Relaxed crystal structures

PdAgPb4 (I422), relaxed in r2SCAN:
{"group": "I422", "cell": {"a": 7.14, "c": 5.837}, "sites": [["Pd", "2a", 0, 0, 0], ["Ag", "2b", 0, 0, 0.5], ["Pb", "8j", 0.161, 0.661, 0.25]]}

Pd2HfTl (Fm-3m), relaxed in r2SCAN:
{"group": "Fm-3m", "cell": {"a": 6.591}, "sites": [["Hf", "4a", 0, 0, 0], ["Tl", "4b", 0.5, 0.5, 0.5], ["Pd", "8c", 0.25, 0.25, 0.25]]}

Hf2Ta5Pd (P4/mmm), relaxed in r2SCAN:
{"group": "P4/mmm", "cell": {"a": 3.32, "c": 13.364}, "sites": [["Pd", "1a", 0, 0, 0], ["Hf", "2h", 0.5, 0.5, 0.125], ["Ta", "2g", 0, 0, 0.2573], ["Ta", "2h", 0.5, 0.5, 0.3758], ["Ta", "1b", 0, 0, 0.5]]}

PdAgBi4 (P4/mmm), relaxed in PBE:
{"group": "P4/mmm", "cell": {"a": 3.405, "c": 13.68}, "sites": [["Bi", "2g", 0, 0, 0.3494], ["Bi", "2h", 0.5, 0.5, 0.1313], ["Pd", "1a", 0, 0, 0], ["Ag", "1d", 0.5, 0.5, 0.5]]}

Hf3Ta4Pd (P4/mmm), relaxed in r2SCAN:
{"group": "P4/mmm", "cell": {"a": 3.358, "c": 13.43}, "sites": [["Pd", "1a", 0, 0, 0], ["Hf", "2h", 0.5, 0.5, 0.1224], ["Ta", "2g", 0, 0, 0.2524], ["Ta", "2h", 0.5, 0.5, 0.3615], ["Hf", "1b", 0, 0, 0.5]]}

Hf2RuPd (Fm-3m), relaxed in PBE:
{"group": "Fm-3m", "cell": {"a": 6.58}, "sites": [["Ru", "4a", 0, 0, 0], ["Pd", "4b", 0.5, 0.5, 0.5], ["Hf", "8c", 0.25, 0.25, 0.25]]}

Hf4MoPd (P4/mmm), relaxed in PBE:
{"group": "P4/mmm", "cell": {"a": 3.36, "c": 10.379}, "sites": [["Hf", "2g", 0, 0, 0.3472], ["Hf", "2h", 0.5, 0.5, 0.1591], ["Pd", "1a", 0, 0, 0], ["Mo", "1d", 0.5, 0.5, 0.5]]}

Hf4RuPd (P4/mmm), relaxed in PBE:
{"group": "P4/mmm", "cell": {"a": 3.269, "c": 10.744}, "sites": [["Hf", "2g", 0, 0, 0.3492], ["Hf", "2h", 0.5, 0.5, 0.1607], ["Pd", "1a", 0, 0, 0], ["Ru", "1d", 0.5, 0.5, 0.5]]}

Hf2Ta3Pd (P4/mmm), relaxed in r2SCAN:
{"group": "P4/mmm", "cell": {"a": 3.32, "c": 10.106}, "sites": [["Pd", "1a", 0, 0, 0], ["Hf", "2h", 0.5, 0.5, 0.1651], ["Ta", "2g", 0, 0, 0.3414], ["Ta", "1d", 0.5, 0.5, 0.5]]}

Hf2Pd3AgIn2 (P-4m2), relaxed in r2SCAN:
{"group": "P-4m2", "cell": {"a": 4.654, "c": 6.6}, "sites": [["Ag", "1a", 0, 0, 0], ["Pd", "1b", 0.5, 0.5, 0], ["Pd", "1c", 0.5, 0.5, 0.5], ["Pd", "1d", 0, 0, 0.5], ["Hf", "2g", 0, 0.5, 0.2615], ["In", "2g", 0, 0.5, 0.7506]]}

Hf2Ta5Ag (P4/mmm), relaxed in r2SCAN:
{"group": "P4/mmm", "cell": {"a": 3.311, "c": 13.799}, "sites": [["Ag", "1a", 0, 0, 0], ["Hf", "2h", 0.5, 0.5, 0.135], ["Ta", "2g", 0, 0, 0.2639], ["Ta", "2h", 0.5, 0.5, 0.3791], ["Ta", "1b", 0, 0, 0.5]]}

Hf2ZrPd (P4/mmm), relaxed in r2SCAN:
{"group": "P4/mmm", "cell": {"a": 3.27, "c": 7.551}, "sites": [["Pd", "1a", 0, 0, 0], ["Hf", "2h", 0.5, 0.5, 0.2243], ["Zr", "1b", 0, 0, 0.5]]}

Hf2Ta4Pd (I4/mmm), relaxed in r2SCAN:
{"group": "I4/mmm", "cell": {"a": 3.314, "c": 23.583}, "sites": [["Pd", "2a", 0, 0, 0], ["Hf", "4e", 0, 0, 0.4292], ["Ta", "4e", 0, 0, 0.1464], ["Ta", "4e", 0, 0, 0.2851]]}

Hf2Ta5Pd (P4/mmm), relaxed in PBE:
{"group": "P4/mmm", "cell": {"a": 3.335, "c": 13.443}, "sites": [["Pd", "1a", 0, 0, 0], ["Hf", "2h", 0.5, 0.5, 0.1254], ["Ta", "2g", 0, 0, 0.2575], ["Ta", "2h", 0.5, 0.5, 0.3758], ["Ta", "1b", 0, 0, 0.5]]}

Hf3Pd2 (I4/mmm), relaxed in r2SCAN:
{"group": "I4/mmm", "cell": {"a": 3.248, "c": 17.956}, "sites": [["Hf", "2a", 0, 0, 0], ["Hf", "4e", 0, 0, 0.1931], ["Pd", "4e", 0, 0, 0.4076]]}
